Relaxed point defects in Cd4SeS3 (Pmn21)

Each is one defect in a periodic cell, named by the atoms that it adds and removes. Nearby atoms may have rearranged, and its site needn't be the most stable one. Unless it was free, the lattice is the bulk crystal's, which may come from another functional.

Cu in place of one Cd atom (Cd23CuS18Se6, charge +1, atomic moments summing to 1.5 μB), relaxed in r2SCAN+rVV10:
48
Lattice="0 7.2504 -6.8124 8.371 0 -6.8124 -8.371 -7.2504 -6.8124" pbc="T T T"
Cd 0.027 -1.273 -17.153
Cd 2.096 2.536 -17.139
S -2.082 -2.395 -16.255
Se -0.001 1.21 -16.231
Cd -2.007 -2.446 -13.71
Cd 1.997 -2.447 -13.728
Cd -4.198 1.287 -13.737
Cd 4.176 1.276 -13.723
Cd 6.315 4.776 -13.738
Cd -0.014 -6.08 -13.611
Cd -0.001 1.106 -13.583
S -2.097 -4.834 -12.853
Se -4.181 -1.205 -12.858
S -2.079 2.405 -12.886
S 2.072 2.421 -12.892
S 0.006 -1.271 -12.66
Cu -0.017 -1.32 -10.359
Cd -6.222 -4.776 -10.346
Cd -2.1 -4.716 -10.317
Cd -2.114 2.401 -10.346
Cd 2.134 2.403 -10.349
Cd 6.243 2.474 -10.342
Cd 4.15 -1.198 -10.24
Cd -4.136 -1.136 -10.211
Cd 4.196 6.087 -10.223
S -4.159 -5.967 -9.471
S -6.232 -2.391 -9.455
S -1.927 -2.276 -9.511
S 1.894 -2.271 -9.536
Se 0.005 0.967 -9.525
S 4.195 1.223 -9.471
S -4.221 1.3 -9.462
S -2.127 4.786 -9.475
S 2.093 4.792 -9.479
Cd -2.017 -2.464 -6.966
Cd 1.989 -2.445 -6.981
Cd -0.005 1.131 -6.855
Cd 4.175 1.278 -6.922
Cd 2.041 4.782 -6.936
Se -4.182 -1.233 -6.077
Se 4.158 -1.229 -6.068
S -2.073 2.39 -6.073
S 2.063 2.399 -6.077
S -0.004 5.996 -6.061
S -6.299 -4.832 -6.046
S -0.012 -1.255 -6.016
Cd -0.01 -1.28 -3.481
Se 0.005 1.213 -2.632

Cu in place of one Cd atom (Cd23CuS18Se6, charge +3), relaxed in r2SCAN+rVV10:
48
Lattice="0 7.2504 -6.8124 8.371 0 -6.8124 -8.371 -7.2504 -6.8124" pbc="T T T"
Cd -0.008 -1.285 -17.166
Cd 2.048 2.398 -17.211
Se -0.065 1.209 -16.301
S -2.085 -2.332 -16.169
Cd 2.134 -2.508 -13.858
Cd -4.233 1.285 -13.77
Cd -0.002 -6.076 -13.687
Cd -2.184 -2.498 -13.654
Cd -0.019 1.285 -13.729
Cd 4.179 1.281 -13.695
Cd 6.319 4.815 -13.648
S -2.063 -4.846 -12.858
S 0.102 -1.196 -12.853
S -2.104 2.375 -12.869
S 2.055 2.465 -12.913
Se -4.217 -1.154 -12.83
Se 0.953 -0.429 -10.962
Cd -2.535 2.703 -10.485
Cd 2.531 2.758 -10.504
Cd -2.197 -4.77 -10.345
Cd -6.203 -4.731 -10.334
Cd -4.183 -1.074 -10.227
Cd 4.346 -1.05 -10.246
Cd 6.191 2.544 -10.18
Cd 4.201 6.128 -10.164
Cu -0.069 -1.964 -9.608
S -4.212 -5.97 -9.461
S -6.255 -2.35 -9.521
S 2.059 -2.339 -9.523
S -2.16 -2.404 -9.413
S -4.251 1.318 -9.404
S 4.125 1.27 -9.362
S -2.086 4.846 -9.379
S 2.087 4.894 -9.399
Cd -2.138 -2.483 -6.893
Cd 2.008 -2.356 -6.876
Cd 2.011 4.826 -6.859
Cd 4.181 1.278 -6.811
S -6.312 -4.814 -6.084
Cd -0.066 1.203 -6.105
S 2.071 2.435 -6.073
S -0.023 6.045 -6.052
S -0.081 -1.271 -6.048
Se -4.216 -1.194 -6.025
Se 4.159 -1.213 -6.005
S -2.182 2.463 -5.942
Cd 0.003 -1.291 -3.493
Se -0.008 1.23 -2.714

Cu in place of one Cd atom (Cd23CuS18Se6, charge +2, atomic moments summing to 0.8 μB), loosely relaxed in r2SCAN+rVV10:
48
Lattice="0 7.2504 -6.8124 8.371 0 -6.8124 -8.371 -7.2504 -6.8124" pbc="T T T"
Cd 0.033 -1.256 -17.219
Cd 2.183 2.485 -16.288
S -2.044 -2.315 -16.219
Se -0.026 1.183 -16.206
Cd 1.803 -2.526 -13.981
Cd -3.898 1.098 -13.93
Cd -2.064 -2.477 -13.702
Cd 6.254 4.653 -13.722
Cd -0.022 1.126 -13.513
Cd 4.235 1.098 -13.534
Cu -0.519 -6.378 -13.162
S -2.082 -4.877 -12.871
S 2.107 2.392 -12.908
S -0.024 -1.311 -12.798
Se -4.211 -1.195 -12.814
S -2.109 2.421 -12.821
Cd -6.013 -4.63 -10.58
Cd -2.06 -4.688 -10.333
Cd 0.035 -1.255 -10.264
Cd -2.085 2.55 -10.287
Cd 2.204 2.478 -10.348
Cd 4.204 -1.189 -10.245
Cd -4.068 -1.058 -10.175
Cd 6.246 2.59 -10.24
Cd 4.25 6.118 -10.247
S -4.13 -5.94 -9.56
S -6.198 -2.321 -9.62
S 4.259 1.242 -9.516
Se 0.044 1.253 -9.477
S 2.187 4.869 -9.472
S -2.059 -2.364 -9.394
S -2.066 4.92 -9.423
S 2.113 -2.311 -9.321
S -4.049 1.288 -9.294
S -7.27 -5.28 -7.389
Cd 4.203 1.207 -6.992
Cd 2.026 4.852 -6.961
Cd -2.072 -2.429 -6.86
Cd 0.018 1.147 -6.856
Cd 1.961 -2.388 -6.76
S 2.122 2.431 -6.22
Se -4.385 -1.455 -6.054
S -0.081 5.995 -6.115
Se 4.194 -1.231 -6.043
S -0.077 -1.189 -5.89
S -2.042 2.324 -5.939
Cd 0.08 -1.25 -3.354
Se 0.243 1.438 -2.572

Cu in place of one Cd atom (Cd47CuS36Se12, charge -1), relaxed in r2SCAN+rVV10:
96
Lattice="8.371 7.2504 -6.8124 -8.371 7.2504 -6.8124 0 14.5008 6.8124" pbc="T T T"
Cd 0.009 13.232 -10.322
Cd 0.071 20.438 -10.268
S -2.093 12.083 -9.455
S 2.106 12.079 -9.464
Se 0.014 15.712 -9.451
Se -0.004 22.958 -9.45
Cu 1.967 19.259 -6.965
Cd -4.193 8.546 -6.904
Cd 4.183 8.523 -6.934
Cd -6.33 12.051 -6.913
Cd -2.044 12.068 -6.911
Cd 2.04 12.06 -6.921
Cd 6.321 12.065 -6.909
Cd -4.179 15.784 -6.903
Cd 4.11 15.869 -6.903
Cd -1.95 19.322 -6.906
Cd -0.004 8.414 -6.826
Cd 0.067 15.746 -6.789
Cd 0.022 22.83 -6.793
S -2.078 9.676 -6.053
S 2.082 9.667 -6.062
S 6.274 9.674 -6.052
S 0.004 13.296 -6.059
Se 4.175 13.344 -6.059
S -2.082 16.924 -6.06
S 2.071 17.121 -6.132
S 0.165 20.415 -6.122
S -2.066 24.145 -6.068
S 2.085 24.159 -6.065
S -0.004 27.755 -6.055
S -6.288 9.677 -6.023
Se -4.193 13.3 -6.01
Cd 2.154 17 -3.623
Cd 0.037 20.444 -3.612
Cd 0.004 5.97 -3.508
Cd -2.145 9.72 -3.507
Cd 2.149 9.713 -3.52
Cd 6.242 9.721 -3.504
Cd -6.221 9.802 -3.464
Cd -0.004 13.235 -3.517
Cd -6.221 16.948 -3.507
Cd -2.138 16.955 -3.523
Cd 6.23 16.959 -3.528
Cd 4.177 20.569 -3.524
Cd -2.128 24.207 -3.531
Cd 2.149 24.199 -3.531
Cd -4.183 6.094 -3.401
Cd 4.196 6.084 -3.4
Cd 4.201 13.344 -3.409
Cd -4.169 20.584 -3.415
Cd -4.248 13.297 -3.339
S 2.105 12.096 -2.657
Se 0.032 15.727 -2.655
S 4.167 15.765 -2.658
S -6.262 19.345 -2.658
S -2.076 19.347 -2.668
S 6.26 19.348 -2.664
Se 0.005 22.927 -2.658
S 4.191 22.975 -2.657
S -2.1 4.834 -2.642
S 2.107 4.84 -2.641
S -4.189 8.503 -2.642
Se 0.005 8.455 -2.633
S 4.191 8.498 -2.636
S -2.096 12.099 -2.646
S 6.277 12.1 -2.645
S -4.174 15.745 -2.635
S 2.114 19.344 -2.636
S -4.177 23.002 -2.635
S -6.275 12.092 -2.448
Cd -2.134 12.083 -0.088
Cd 2.04 12.052 -0.115
Cd -4.203 15.674 -0.08
Cd 4.185 15.783 -0.118
Cd -6.33 19.28 -0.118
Cd -2.046 19.275 -0.132
Cd 2.039 19.289 -0.122
Cd 6.328 19.276 -0.129
Cd 0.001 1.182 0.02
Cd -0.011 8.42 0.021
Cd -0.006 15.67 -0.01
S -2.092 9.674 0.748
Se -4.386 13.175 0.677
S -2.104 16.897 0.747
S 0.002 6.005 0.796
S 2.082 9.67 0.76
S -0.02 13.252 0.753
Se 4.209 13.291 0.751
S 2.082 16.912 0.763
Se -4.184 20.549 0.76
S -0.007 20.5 0.767
Se 4.188 20.54 0.771
Cd -0.001 13.219 3.293
Cd -2.144 16.956 3.285
Cd 2.151 16.961 3.296
Se 0.005 15.709 4.182

Cu in place of one Cd atom (Cd47CuS36Se12, atomic moments summing to 0.8 μB), relaxed in r2SCAN+rVV10:
96
Lattice="8.371 7.2504 -6.8124 -8.371 7.2504 -6.8124 0 14.5008 6.8124" pbc="T T T"
Cd 0.007 13.213 -10.333
Cd 0.088 20.433 -10.271
S -2.09 12.074 -9.457
S 2.108 12.079 -9.46
Se 0.012 15.697 -9.46
Se 0.007 22.939 -9.44
Cu 1.994 19.294 -6.959
Cd -4.188 8.543 -6.903
Cd 4.189 8.515 -6.939
Cd -6.329 12.041 -6.932
Cd 2.05 12.047 -6.92
Cd -2.039 12.058 -6.915
Cd 6.325 12.073 -6.906
Cd -4.191 15.783 -6.907
Cd 4.103 15.856 -6.915
Cd -1.923 19.286 -6.913
Cd -0.001 8.412 -6.819
Cd 0.045 15.708 -6.807
Cd 0.05 22.853 -6.791
S -2.075 9.673 -6.052
S 2.089 9.659 -6.064
S 6.27 9.683 -6.057
S 0.012 13.281 -6.054
Se 4.174 13.349 -6.052
S -2.076 16.911 -6.056
S 2.048 17.114 -6.139
S 0.219 20.413 -6.071
S -2.052 24.129 -6.078
S 2.088 24.183 -6.052
S -0.012 27.757 -6.063
S -6.287 9.675 -6.025
Se -4.194 13.297 -6.023
Cd 2.143 16.986 -3.621
Cd 0.003 5.964 -3.511
Cd -2.14 9.706 -3.511
Cd 2.15 9.704 -3.521
Cd 6.238 9.71 -3.514
Cd -6.218 9.754 -3.478
Cd 0.014 13.225 -3.515
Cd -2.131 16.948 -3.517
Cd 6.232 16.943 -3.518
Cd -6.222 16.95 -3.511
Cd 0.046 20.443 -3.53
Cd 4.147 20.559 -3.484
Cd -2.134 24.204 -3.534
Cd 2.154 24.203 -3.515
Cd -4.18 6.078 -3.4
Cd 4.201 6.078 -3.401
Cd -4.221 13.304 -3.37
Cd 4.216 13.332 -3.403
Cd -4.169 20.584 -3.411
S 2.11 4.837 -2.652
S -2.093 12.091 -2.652
Se 0.032 15.716 -2.658
S 4.162 15.758 -2.668
S -6.263 19.343 -2.665
S -2.077 19.338 -2.667
S 6.249 19.342 -2.688
Se 0.007 22.934 -2.655
S 4.196 22.965 -2.667
S -2.095 4.831 -2.636
Se 0.007 8.447 -2.629
S -4.18 8.49 -2.642
S 4.194 8.492 -2.636
S 2.121 12.087 -2.65
S 6.307 12.09 -2.639
S -4.176 15.739 -2.642
S 2.116 19.316 -2.614
S -4.173 22.996 -2.633
S -6.231 12.06 -2.449
Cd -2.139 12.052 -0.115
Cd 2.042 12.056 -0.11
Cd -4.211 15.743 -0.099
Cd 4.189 15.781 -0.128
Cd -6.33 19.303 -0.123
Cd -2.045 19.274 -0.125
Cd 2.049 19.282 -0.091
Cd 6.331 19.267 -0.144
Cd -0.004 1.185 0.022
Cd -0.019 8.419 0.02
Cd 0.002 15.674 -0.013
Se -4.41 13.222 0.678
S -0.051 13.249 0.745
Se 4.247 13.283 0.744
S -2.102 16.888 0.75
S 0.015 6.005 0.805
S -2.115 9.673 0.754
S 2.073 9.675 0.76
S 2.091 16.896 0.768
Se -4.179 20.548 0.763
S -0.005 20.495 0.763
Se 4.202 20.535 0.768
Cd -0.002 13.223 3.295
Cd -2.137 16.958 3.293
Cd 2.152 16.955 3.303
Se 0.007 15.705 4.184
